Relaxed point defects in ZnIn3Al3SnN8 (P1)

Each is one defect in a periodic cell, named by the atoms that it adds and removes. Nearby atoms may have rearranged, and its site needn't be the most stable one. Unless it was free, the lattice is the bulk crystal's, which may come from another functional.

One N vacancy (Al12In12N31Sn4Zn4, charge +1), loosely relaxed in r2SCAN+rVV10:
63
Lattice="-6.6634 -5.7085 -5.3687 6.6734 5.7155 -5.3768 6.6858 -5.7228 -5.3694" pbc="T T T"
N 5.663 -3.689 -14.071
N 4.36 -6.555 -13.968
In 7.366 -4.809 -13.445
Al 4.24 -4.718 -13.438
N 4.208 -4.673 -11.556
N 6.021 -1.902 -11.561
N 0.827 -10.641 -11.298
N 2.427 -7.59 -11.265
N 0.825 -4.934 -11.259
N 7.531 -4.883 -11.277
N 2.405 -1.888 -11.291
Sn 2.511 -3.884 -10.752
Al 0.804 -1.008 -10.752
In 4.277 -0.924 -10.769
In 11.06 -0.937 -10.759
Al 0.807 -6.748 -10.73
In 4.346 -6.65 -10.745
Zn 5.856 -3.766 -10.728
Al 7.243 -0.9 -10.673
N 0.693 -1.09 -8.87
N 7.366 -1.103 -8.853
N 0.714 -6.834 -8.83
N 2.62 -3.948 -8.677
N -1.005 -3.678 -8.697
N 5.655 -3.696 -8.688
N 2.615 1.763 -8.687
N 9.279 1.764 -8.678
N 5.665 2.026 -8.714
N 4.358 -6.566 -8.555
N -2.306 -6.538 -8.574
N 4.362 -0.834 -8.591
Al -0.825 -7.645 -8.07
In 2.547 -7.6 -8.057
In 0.694 -4.8 -8.105
In 7.384 -4.798 -8.109
Al -2.438 -4.703 -8.083
Al 4.234 -4.728 -8.058
Al -0.812 -1.921 -8.072
In 2.529 -1.853 -8.084
Al 5.834 -1.942 -8.051
In 9.209 -1.864 -8.06
Al 4.243 0.991 -8.07
In 7.36 0.924 -8.048
N -2.477 -4.653 -6.196
N 4.183 -4.695 -6.172
N -0.618 -1.864 -6.195
N 6.028 -1.897 -6.177
N 4.194 1.062 -6.192
N 6.046 3.807 -6.2
N 0.838 -4.919 -5.931
N 2.418 -1.872 -5.904
Sn 2.514 1.993 -5.458
Sn -4.182 -3.872 -5.385
Sn 2.504 -3.863 -5.369
Zn 5.857 -3.759 -5.367
Zn -0.842 -3.715 -5.375
Al 0.814 -0.986 -5.378
In 4.321 -0.906 -5.384
Zn 5.846 1.956 -5.367
N 0.683 -1.091 -3.499
N 2.613 1.801 -3.361
Al -0.815 -1.93 -2.7
In 2.523 -1.85 -2.725

One N vacancy (Al12In12N31Sn4Zn4, charge -1), loosely relaxed in r2SCAN+rVV10:
63
Lattice="-6.6634 -5.7085 -5.3687 6.6734 5.7155 -5.3768 6.6858 -5.7228 -5.3694" pbc="T T T"
N 4.347 -6.574 -14.061
N 5.673 -3.697 -14.072
Al 4.242 -4.741 -13.487
In 7.396 -4.796 -13.441
N 4.181 -4.665 -11.606
N 6.043 -1.91 -11.57
N 2.428 -7.576 -11.3
N 7.447 -4.994 -11.297
N 0.8 -4.908 -11.266
N 2.42 -1.867 -11.278
N 0.832 -10.625 -11.248
In 10.908 -0.964 -10.95
In 4.36 -6.646 -10.802
Sn 2.497 -3.877 -10.769
Zn 5.856 -3.794 -10.757
Al 0.818 -6.728 -10.734
Sn 9.004 -3.721 -10.663
Al 0.79 -0.998 -10.743
Al 7.407 -1.048 -10.695
In 4.331 -0.937 -10.73
N 0.735 -6.833 -8.851
N 0.695 -1.096 -8.868
N 7.368 -1.078 -8.834
N 4.469 -6.484 -8.682
N 2.623 -3.942 -8.694
N -1.014 -3.707 -8.692
N 5.684 -3.647 -8.71
N 2.608 1.85 -8.669
N 9.285 1.765 -8.703
N 5.649 2.033 -8.686
N -2.276 -6.561 -8.569
N 4.352 -0.803 -8.549
Al -0.791 -7.655 -8.078
In 0.699 -4.823 -8.083
In 7.345 -4.837 -8.056
Al 4.268 -4.693 -8.102
Al -0.831 -1.933 -8.114
In 2.526 -1.853 -8.076
In 9.21 -1.924 -8.107
In 7.36 0.929 -8.066
Al -2.424 -4.746 -8.023
Al 5.847 -1.905 -8.037
Al 4.198 1.043 -8.017
In 2.627 -7.461 -7.932
N 4.246 -4.599 -6.218
N -0.633 -1.93 -6.231
N 6.023 -1.854 -6.166
N 6.05 3.832 -6.214
N -2.45 -4.677 -6.137
N 4.076 1.122 -6.138
N 0.842 -4.969 -5.898
N 2.413 -1.89 -5.901
Sn 2.523 -3.891 -5.4
Sn -4.163 -3.846 -5.371
Zn 5.863 -3.729 -5.359
Al 0.785 -1.046 -5.391
In 4.299 -0.859 -5.382
Zn 5.783 1.983 -5.375
Zn -0.82 -3.754 -5.35
N 0.714 -1.122 -3.502
N 2.597 1.671 -3.177
Al -0.809 -1.912 -2.719
In 2.55 -1.854 -2.721

One N vacancy (Al12In12N31Sn4Zn4, charge -3), loosely relaxed in r2SCAN+rVV10:
63
Lattice="-6.6634 -5.7085 -5.3687 6.6734 5.7155 -5.3768 6.6858 -5.7228 -5.3694" pbc="T T T"
N 5.687 -3.664 -14.064
N 4.467 -6.507 -13.819
In 7.4 -4.801 -13.432
Al 4.277 -4.699 -13.41
N 6.071 -1.87 -11.572
N 4.182 -4.606 -11.54
N 2.422 -7.574 -11.357
N 0.819 -10.623 -11.277
N 7.408 -5.059 -11.29
N 0.793 -4.889 -11.28
N 2.401 -1.84 -11.272
Al 0.819 -6.717 -10.777
In 4.355 -6.641 -10.83
Zn 5.886 -3.763 -10.758
Sn 8.978 -3.676 -10.785
In 10.787 -0.949 -10.784
Sn 2.476 -3.848 -10.747
Al 7.562 -1.076 -10.739
Al 0.755 -0.988 -10.739
In 4.35 -0.93 -10.746
N 0.696 -6.802 -8.912
N 0.714 -1.111 -8.858
N 7.36 -1.09 -8.858
N 2.614 1.773 -8.751
N 4.408 -6.517 -8.678
N 2.617 -3.941 -8.677
N -1.01 -3.688 -8.696
N 5.676 -3.661 -8.72
N 9.309 1.762 -8.684
N 5.648 2.028 -8.665
N -2.287 -6.559 -8.573
N 4.362 -0.825 -8.565
In 9.269 -1.889 -8.21
Al -0.78 -7.628 -8.077
In 0.692 -4.83 -8.077
In 7.363 -4.825 -8.089
Al -2.43 -4.733 -8.06
Al 4.264 -4.718 -8.094
In 2.538 -1.856 -8.055
Al 5.857 -1.917 -8.06
In 7.37 0.911 -8.085
Al -0.791 -1.931 -8.046
Al 4.197 1.02 -8.041
In 2.539 -7.545 -7.911
N -2.442 -4.681 -6.179
N 4.287 -4.568 -6.233
N -0.619 -1.987 -6.173
N 6.027 -1.845 -6.194
N 4.075 1.096 -6.169
N 5.984 3.871 -6.183
N 0.823 -4.956 -5.902
N 2.416 -1.916 -5.874
Sn -4.163 -3.852 -5.429
Sn 2.548 -3.945 -5.394
Zn 5.875 -3.719 -5.362
Al 0.78 -1.085 -5.359
In 4.303 -0.871 -5.385
Zn 5.751 2.008 -5.384
Zn -0.822 -3.787 -5.327
N 0.689 -1.139 -3.472
N 2.599 1.682 -3.245
Al -0.856 -1.906 -2.683
In 2.539 -1.857 -2.714

One N vacancy (Al12In12N31Sn4Zn4, charge -2, atomic moments summing to 0.6 μB), loosely relaxed in r2SCAN+rVV10:
63
Lattice="-6.6634 -5.7085 -5.3687 6.6734 5.7155 -5.3768 6.6858 -5.7228 -5.3694" pbc="T T T"
N 5.68 -3.68 -14.068
N 4.413 -6.537 -13.934
In 7.4 -4.796 -13.437
Al 4.26 -4.718 -13.445
N 4.183 -4.637 -11.569
N 6.048 -1.89 -11.573
N 0.826 -10.624 -11.263
N 2.423 -7.575 -11.329
N 7.432 -5.022 -11.294
N 0.798 -4.899 -11.277
N 2.411 -1.855 -11.274
In 10.858 -0.963 -10.854
Al 0.816 -6.723 -10.758
In 4.355 -6.645 -10.808
Sn 2.487 -3.864 -10.756
Zn 5.87 -3.777 -10.756
Sn 8.993 -3.684 -10.727
Al 7.482 -1.073 -10.727
Al 0.775 -0.994 -10.741
In 4.338 -0.93 -10.74
N 0.709 -6.816 -8.887
N 0.705 -1.103 -8.863
N 7.367 -1.088 -8.853
N 4.434 -6.505 -8.674
N 2.62 -3.942 -8.683
N -1.011 -3.697 -8.693
N 5.677 -3.656 -8.713
N 2.611 1.81 -8.712
N 9.298 1.763 -8.693
N 5.65 2.03 -8.677
N -2.285 -6.558 -8.575
N 4.359 -0.812 -8.559
In 9.241 -1.905 -8.154
Al -0.788 -7.64 -8.08
In 0.695 -4.83 -8.081
In 7.354 -4.831 -8.072
Al 4.264 -4.71 -8.095
Al -0.808 -1.933 -8.077
In 2.533 -1.853 -8.066
Al 5.853 -1.912 -8.052
In 7.365 0.917 -8.08
Al -2.429 -4.738 -8.043
Al 4.197 1.033 -8.029
In 2.574 -7.506 -7.915
N -2.446 -4.676 -6.16
N 4.266 -4.592 -6.222
N -0.625 -1.955 -6.199
N 6.023 -1.851 -6.184
N 4.074 1.113 -6.154
N 6.021 3.85 -6.198
N 0.835 -4.966 -5.9
N 2.414 -1.903 -5.888
Sn 2.536 -3.917 -5.397
Sn -4.163 -3.848 -5.398
Zn 5.869 -3.724 -5.361
Al 0.785 -1.062 -5.375
In 4.3 -0.861 -5.387
Zn 5.769 1.994 -5.378
Zn -0.819 -3.769 -5.34
N 0.7 -1.13 -3.487
N 2.597 1.681 -3.216
Al -0.833 -1.91 -2.7
In 2.543 -1.855 -2.717

One N vacancy (Al12In12N31Sn4Zn4, atomic moments summing to 0.7 μB), loosely relaxed in r2SCAN+rVV10:
63
Lattice="-6.6634 -5.7085 -5.3687 6.6734 5.7155 -5.3768 6.6858 -5.7228 -5.3694" pbc="T T T"
N 5.669 -3.693 -14.071
N 4.35 -6.564 -14.022
Al 4.242 -4.73 -13.465
In 7.385 -4.798 -13.441
N 4.199 -4.665 -11.583
N 6.04 -1.903 -11.566
N 0.831 -10.633 -11.267
N 2.427 -7.583 -11.286
N 0.814 -4.921 -11.268
N 7.496 -4.939 -11.283
N 2.406 -1.876 -11.285
In 10.955 -0.963 -10.859
In 4.349 -6.646 -10.774
Sn 2.506 -3.88 -10.764
In 4.303 -0.934 -10.752
Al 0.813 -6.738 -10.737
Zn 5.864 -3.779 -10.744
Al 0.789 -1.003 -10.746
Al 7.329 -0.952 -10.698
N 0.717 -6.829 -8.85
N 0.693 -1.09 -8.868
N 7.372 -1.093 -8.856
N 2.623 -3.943 -8.688
N -1.013 -3.691 -8.693
N 5.67 -3.672 -8.701
N 2.612 1.818 -8.67
N 9.283 1.764 -8.693
N 5.657 2.028 -8.697
N -2.292 -6.553 -8.568
N 4.414 -6.524 -8.626
N 4.36 -0.818 -8.574
Al -0.805 -7.65 -8.075
In 0.696 -4.809 -8.101
In 7.36 -4.822 -8.075
Al 4.251 -4.712 -8.082
Al -0.824 -1.923 -8.094
Al 5.843 -1.924 -8.051
In 9.211 -1.899 -8.083
In 2.527 -1.85 -8.083
In 7.362 0.926 -8.061
In 2.579 -7.515 -7.972
Al -2.427 -4.729 -8.043
Al 4.219 1.018 -8.043
N -2.464 -4.665 -6.158
N 4.213 -4.651 -6.196
N -0.627 -1.89 -6.215
N 6.03 -1.883 -6.179
N 4.146 1.077 -6.165
N 6.034 3.822 -6.204
N 0.833 -4.924 -5.919
N 2.419 -1.879 -5.904
Sn -4.172 -3.855 -5.369
Sn 2.514 -3.874 -5.386
Zn -0.835 -3.726 -5.36
Zn 5.859 -3.749 -5.362
Al 0.8 -1.017 -5.384
In 4.319 -0.893 -5.381
Sn 2.441 1.969 -5.357
Zn 5.817 1.967 -5.371
N 0.696 -1.109 -3.5
N 2.603 1.722 -3.248
Al -0.817 -1.921 -2.709
In 2.533 -1.853 -2.723

One N vacancy (Al12In12N31Sn4Zn4, charge +3), loosely relaxed in r2SCAN+rVV10:
63
Lattice="-6.6634 -5.7085 -5.3687 6.6734 5.7155 -5.3768 6.6858 -5.7228 -5.3694" pbc="T T T"
N 5.661 -3.671 -14.081
N 4.371 -6.545 -13.902
Al 4.241 -4.672 -13.429
In 7.352 -4.75 -13.419
N 4.188 -4.615 -11.557
N 6.052 -1.896 -11.575
N 0.818 -10.62 -11.284
N 2.41 -7.567 -11.277
N 0.809 -4.901 -11.29
N 7.491 -4.913 -11.278
N 2.4 -1.878 -11.29
N 9.084 -1.891 -11.296
In 4.291 -6.593 -10.844
In 4.378 -0.925 -10.756
Al 0.791 -6.734 -10.744
Sn 2.489 -3.87 -10.729
Zn 5.852 -3.729 -10.73
Al 7.455 -1.019 -10.745
Al 1.128 -0.805 -10.559
In 10.774 -0.808 -10.63
N 0.694 -6.804 -8.866
N 7.362 -1.104 -8.869
N 0.688 -1.088 -8.827
N 2.616 -3.953 -8.664
N -1.009 -3.675 -8.673
N 5.658 -3.687 -8.699
N 2.604 1.768 -8.687
N 9.282 1.771 -8.692
N 5.661 1.995 -8.701
N 4.357 -6.556 -8.595
N -2.31 -6.535 -8.583
N 4.355 -0.829 -8.585
Al -0.818 -7.628 -8.07
In 2.519 -7.578 -8.098
In 7.357 -4.791 -8.092
Al -2.458 -4.723 -8.052
Al 4.25 -4.722 -8.076
In 2.567 -1.875 -8.06
Al 5.849 -1.927 -8.07
In 9.166 -1.884 -8.073
In 7.378 0.896 -8.094
Al 4.22 0.989 -8.07
In 0.71 -4.821 -8.047
Al -0.821 -1.924 -8.035
N -2.487 -4.664 -6.179
N 4.221 -4.667 -6.186
N 6.035 -1.888 -6.198
N 4.196 1.075 -6.186
N -0.648 -1.887 -6.139
N 0.824 -4.924 -5.896
N 2.416 -1.867 -5.908
Sn 2.485 -3.853 -5.382
Sn -4.154 -3.826 -5.379
Zn -0.822 -3.795 -5.423
Zn 5.854 -3.715 -5.356
Al 0.816 -0.99 -5.407
In 4.322 -0.961 -5.387
Sn 2.485 1.836 -5.372
Zn 5.808 1.609 -5.211
N 0.715 -1.082 -3.498
N 2.599 1.766 -3.306
Al -0.866 -1.935 -3.234
In 2.545 -1.859 -2.724

One N vacancy (Al12In12N31Sn4Zn4, charge +2, atomic moments summing to 0.5 μB), loosely relaxed in r2SCAN+rVV10:
63
Lattice="-6.6634 -5.7085 -5.3687 6.6734 5.7155 -5.3768 6.6858 -5.7228 -5.3694" pbc="T T T"
N 5.66 -3.669 -14.078
N 4.384 -6.542 -13.932
In 7.356 -4.759 -13.425
Al 4.24 -4.695 -13.448
N 4.185 -4.617 -11.567
N 6.055 -1.889 -11.566
N 0.815 -10.616 -11.281
N 2.403 -7.567 -11.295
N 0.795 -4.891 -11.283
N 7.494 -4.921 -11.275
N 2.371 -1.87 -11.286
N 9.12 -1.868 -11.272
In 4.294 -6.603 -10.842
In 4.355 -0.923 -10.757
Al 0.789 -6.729 -10.746
Sn 2.487 -3.866 -10.734
Zn 5.849 -3.733 -10.734
Al 7.477 -1.014 -10.743
In 11.051 -0.953 -10.745
Al 0.981 -0.866 -10.607
N 0.691 -6.801 -8.864
N 7.358 -1.101 -8.866
N 0.698 -1.083 -8.815
N 2.613 -3.946 -8.668
N -1.012 -3.674 -8.667
N 5.656 -3.682 -8.699
N 2.604 1.782 -8.684
N 9.277 1.769 -8.685
N 5.654 2.009 -8.69
N -2.314 -6.534 -8.57
N 4.344 -6.542 -8.615
N 4.353 -0.826 -8.584
Al -0.819 -7.629 -8.064
In 2.518 -7.566 -8.078
In 7.361 -4.78 -8.087
Al 4.244 -4.715 -8.069
In 2.557 -1.866 -8.055
Al 5.848 -1.922 -8.067
In 9.196 -1.857 -8.111
In 7.371 0.899 -8.091
Al 4.215 0.992 -8.067
In 0.704 -4.812 -8.049
Al -2.458 -4.717 -8.046
Al -0.823 -1.914 -8.036
N -2.49 -4.657 -6.171
N 4.221 -4.702 -6.185
N 6.028 -1.885 -6.193
N 4.186 1.063 -6.183
N -0.646 -1.884 -6.149
N 0.815 -4.92 -5.895
N 2.417 -1.894 -5.891
Sn 2.513 -3.904 -5.379
Sn -4.17 -3.829 -5.38
Zn -0.823 -3.775 -5.408
Zn 5.837 -3.726 -5.363
Al 0.813 -1.005 -5.395
In 4.315 -0.956 -5.377
Sn 2.481 1.849 -5.377
Zn 5.797 1.708 -5.241
N 0.701 -1.077 -3.488
N 2.6 1.772 -3.308
Al -0.875 -1.917 -3.117
In 2.536 -1.862 -2.724
